Relaxed structures from a DFT study of gaseous Mo(NtBu)(NMe2)2; name: (tert-butylimido)bis(dimethylamido)molybdenum

They can include metastable forms and fragments. An ion may have rearranged or come apart. Learned potentials proposed many of the starting structures.

The neutral form of Mo(NtBu)(NMe2)2 (8 C, 21 H, 1 Mo and 3 N atoms, singlet), relaxed in ωB97X-D3(BJ):
33
pbc="F F F"
Mo -0.333 -0.694 -0.433
C 2.176 2.123 0.5
C 0.839 1.746 1.151
C 1.047 1.353 2.619
C -0.164 2.901 1.041
N 0.297 0.61 0.439
H 2.63 2.983 1.019
H 2.874 1.273 0.544
H 2.027 2.389 -0.557
H 0.09 1.054 3.074
H 1.458 2.198 3.195
H 1.749 0.507 2.692
H -0.324 3.172 -0.014
H -1.134 2.606 1.469
H 0.206 3.789 1.579
C -1.092 -3.484 0.071
N -0.562 -2.271 0.667
C -0.265 -2.439 2.078
H -1.312 -3.339 -1
H -2.034 -3.795 0.561
H -0.369 -4.318 0.147
H 0.484 -3.239 2.229
H 0.131 -1.507 2.497
H -1.177 -2.716 2.641
C -0.399 1.026 -2.959
N -0.643 -0.241 -2.292
C -1.187 -1.237 -3.198
H -1.335 1.434 -3.384
H 0.324 0.901 -3.788
H 0.009 1.757 -2.251
H -1.368 -2.192 -2.679
H -2.153 -0.907 -3.624
H -0.492 -1.443 -4.033

The cation of Mo(NtBu)(NMe2)2 (8 C, 21 H, 1 Mo and 3 N atoms, charge +1, doublet), relaxed in ωB97X-D3(BJ):
33
pbc="F F F"
Mo -0.464 -0.119 0.76
C 2.448 -0.633 -1.816
C 1.257 0.33 -1.826
C 0.332 0.059 -3.019
C 1.721 1.791 -1.799
N 0.472 0.104 -0.613
H 2.106 -1.679 -1.808
H 3.087 -0.456 -0.937
H 3.058 -0.479 -2.718
H 0.888 0.216 -3.956
H -0.531 0.741 -3.013
H -0.035 -0.978 -3.004
H 2.319 2.003 -2.698
H 0.862 2.479 -1.787
H 2.345 1.989 -0.914
C -2.35 2.054 -0.226
N -1.97 1.053 0.771
C -2.916 0.991 1.886
H -3.346 1.817 -0.635
H -2.394 3.052 0.242
H -1.622 2.075 -1.045
H -3.922 0.724 1.523
H -2.613 0.236 2.628
H -2.969 1.965 2.399
C 1.4 -2.36 1.634
N 0.222 -1.521 1.856
C -0.482 -1.861 3.093
H 1.902 -2.077 0.702
H 2.106 -2.243 2.474
H 1.1 -3.419 1.577
H 0.183 -1.727 3.962
H -0.827 -2.908 3.064
H -1.364 -1.218 3.242

The anion of Mo(NtBu)(NMe2)2 (8 C, 21 H, 1 Mo and 3 N atoms, charge -1, doublet), relaxed in ωB97X-D3(BJ):
33
pbc="F F F"
Mo -0.236 -0.665 -0.243
C 1.43 2.92 -0.236
C 0.542 2.226 0.812
C 1.323 2.066 2.128
C -0.724 3.063 1.056
N 0.157 0.933 0.33
H 1.757 3.922 0.099
H 2.319 2.3 -0.434
H 0.875 3.022 -1.182
H 0.689 1.568 2.879
H 1.656 3.041 2.529
H 2.205 1.427 1.958
H -1.299 3.147 0.12
H -1.366 2.56 1.797
H -0.477 4.077 1.422
C -2.273 -2.752 0.588
N -1.031 -2.098 0.926
C -0.644 -2.357 2.288
H -0.916 0.314 -3.026
H -3.122 -2.414 1.225
H -2.2 -3.859 0.707
H -0.487 -3.444 2.477
H 0.298 -1.836 2.521
H -1.413 -2.014 3.019
C 1.151 -2.247 -2.443
N 0.168 -1.237 -2.13
C -0.184 -0.463 -3.293
H 2.098 -1.815 -2.84
H 0.775 -2.961 -3.213
H 1.407 -2.827 -1.542
H -2.546 -2.545 -0.459
H 0.701 0.044 -3.746
H -0.634 -1.094 -4.094
